Relaxed structures from a DFT study of one Hf atom on free-standing graphene with a six-atom hole (one ring) whose 6 rim atoms are replaced by N

They can include metastable forms and reference structures, such as a clean host or a free molecule. Learned potentials proposed many of the starting structures, and made any amorphous part.

A slab (C60HfN6), relaxed in r2SCAN+rVV10:
67
Lattice="14.7285 0 0 -7.3642 12.7552 0 0 0 14" pbc="T T F"
C 3.605 0.731 0.031
C 6.116 0.704 0.036
C 8.594 0.699 0.038
C 11.077 0.693 0.035
N 12.334 1.329 0.032
N 2.436 1.399 0.028
C 4.876 1.405 0.032
C 7.353 1.411 0.036
C 9.836 1.398 0.036
C 2.437 2.749 0.025
C 12.305 2.742 0.03
N -0.014 2.761 0.026
C 4.891 2.823 0.027
C 7.357 2.828 0.032
C 9.826 2.818 0.033
C -1.189 3.469 0.027
C 1.16 3.46 0.024
C 3.655 3.518 0.023
C 6.127 3.539 0.027
C 8.598 3.534 0.031
C 11.079 3.496 0.031
C -1.229 4.913 0.027
C 1.211 4.905 0.023
C 3.67 4.943 0.02
C 11.054 4.933 0.028
C 6.128 4.962 0.022
C 8.589 4.962 0.027
C -2.454 5.643 0.028
C -0.008 5.634 0.025
C 2.439 5.642 0.021
C 4.901 5.667 0.02
C 7.36 5.681 0.023
C 9.817 5.668 0.027
C -2.465 7.076 0.028
C -0.006 7.064 0.027
C 2.45 7.074 0.023
C 4.908 7.1 0.02
C 7.355 7.11 0.022
C 9.802 7.105 0.026
C -3.697 7.803 0.028
C -1.239 7.782 0.03
C 1.221 7.78 0.027
C 3.686 7.805 0.022
C 6.132 7.83 0.021
C 8.571 7.847 0.024
C -3.714 9.227 0.03
C -1.24 9.206 0.033
C 1.231 9.209 0.031
C 3.707 9.239 0.027
C 6.162 9.27 0.024
C 8.518 9.295 0.026
C -2.478 9.923 0.033
C -0.011 9.916 0.035
C 2.455 9.921 0.032
C -4.935 9.998 0.029
C 4.929 9.979 0.027
N 7.335 10.002 0.026
C -2.491 11.341 0.035
C -0.013 11.333 0.038
C 2.471 11.342 0.036
N -4.934 11.352 0.03
N 4.965 11.398 0.031
C -3.764 12.018 0.033
C -1.251 12.041 0.038
C 1.228 12.043 0.039
C 3.707 12.044 0.034
Hf 6.714 12.664 0.029

A slab (C60HfN6), relaxed in r2SCAN+rVV10:
67
Lattice="14.7285 0 0 -7.3642 12.7552 0 0 0 14" pbc="T T F"
Hf -0.257 0.587 0.019
C 3.575 0.713 0.02
C 6.113 0.696 0.02
C 8.62 0.697 0.019
C 11.141 0.71 0.019
N 2.373 1.384 0.02
C 4.856 1.391 0.02
C 7.365 1.401 0.019
C 9.877 1.395 0.019
N 12.38 1.391 0.018
N -0.024 2.738 0.019
C 2.418 2.765 0.02
C 4.886 2.813 0.02
C 7.362 2.818 0.019
C 9.837 2.82 0.018
C 12.302 2.798 0.018
C -1.211 3.505 0.018
C 1.187 3.477 0.019
C 3.651 3.511 0.02
C 6.125 3.523 0.02
C 8.604 3.524 0.019
C 11.072 3.52 0.018
C -1.222 4.926 0.018
C 1.217 4.906 0.019
C 3.671 4.937 0.021
C 6.132 4.949 0.02
C 11.057 4.945 0.017
C 8.595 4.952 0.019
C 2.449 5.642 0.02
C -2.451 5.652 0.017
C 0.001 5.65 0.019
C 4.908 5.66 0.021
C 7.364 5.662 0.02
C 9.82 5.664 0.018
C -2.456 7.082 0.018
C 0.006 7.066 0.019
C 2.464 7.078 0.02
C 4.92 7.088 0.021
C 7.366 7.091 0.02
C 9.814 7.089 0.018
C -3.688 7.8 0.018
C -1.227 7.789 0.018
C 1.238 7.789 0.02
C 3.699 7.804 0.021
C 6.146 7.813 0.021
C 8.586 7.812 0.019
C -3.701 9.224 0.019
C -1.227 9.208 0.019
C 1.245 9.21 0.02
C 3.723 9.237 0.02
C 6.203 9.252 0.02
C 8.535 9.251 0.02
C -2.467 9.922 0.019
C 0.007 9.919 0.019
C 2.482 9.927 0.02
N 7.372 9.928 0.02
C -4.924 9.987 0.02
C 4.949 10.004 0.02
N -4.931 11.334 0.02
C -2.482 11.339 0.02
C 0.005 11.333 0.02
C 2.496 11.345 0.02
N 4.968 11.37 0.02
C -3.76 12.012 0.02
C -1.241 12.037 0.02
C 1.251 12.041 0.019
C 3.766 12.033 0.02

A slab (C60HfN6), relaxed in r2SCAN+rVV10:
67
Lattice="14.7285 0 0 -7.3642 12.7552 0 0 0 14" pbc="T T F"
C 3.603 0.737 6.985
C 6.121 0.71 6.99
C 8.611 0.705 6.995
C 11.122 0.71 6.997
N 2.433 1.414 6.981
C 4.88 1.409 6.985
C 7.365 1.414 6.992
C 9.855 1.4 6.994
N 12.332 1.367 6.992
C 12.313 2.738 6.988
N 0.006 2.815 6.977
C 2.44 2.759 6.978
C 4.896 2.826 6.986
C 7.368 2.829 6.994
C 9.842 2.819 6.994
C -1.165 3.49 6.981
C 1.168 3.494 6.977
C 3.661 3.523 6.984
C 6.134 3.54 6.994
C 8.606 3.536 6.998
C 11.085 3.507 6.992
C -1.222 4.931 6.984
C 1.219 4.933 6.981
C 3.673 4.947 6.992
C 11.061 4.941 6.997
C 6.134 4.959 7.004
C 8.599 4.959 7.006
C -2.448 5.657 6.993
C -0.002 5.654 6.984
C 2.446 5.656 6.99
C 4.905 5.665 7.005
C 7.367 5.682 7.012
C 9.825 5.67 7.007
C -2.46 7.086 6.999
C -0.004 7.083 6.992
C 2.452 7.082 7.001
C 4.91 7.095 7.016
C 7.361 7.1 7.021
C 9.808 7.107 7.013
C -3.697 7.811 7.008
C -1.236 7.796 6.997
C 1.226 7.793 6.999
C 3.688 7.8 7.012
C 6.137 7.821 7.023
C 8.576 7.845 7.02
C -3.717 9.236 7.008
C -1.242 9.222 7.001
C 1.235 9.222 7.004
C 3.703 9.227 7.016
C 6.147 9.244 7.023
C 8.541 9.279 7.019
C -2.482 9.934 7.003
C -0.007 9.928 7.002
C 2.466 9.926 7.01
C 4.93 9.947 7.019
C -4.949 9.987 7.011
N 7.33 10.015 7.019
C -0.004 11.344 7
N -4.984 11.364 7.003
C -2.507 11.355 6.998
C 2.504 11.351 7.007
N 5.006 11.356 7.011
C -3.787 12.034 6.995
C 1.249 12.049 7
C 3.763 12.037 7.006
C -1.254 12.051 6.995
Hf 7.04 12.191 7.003
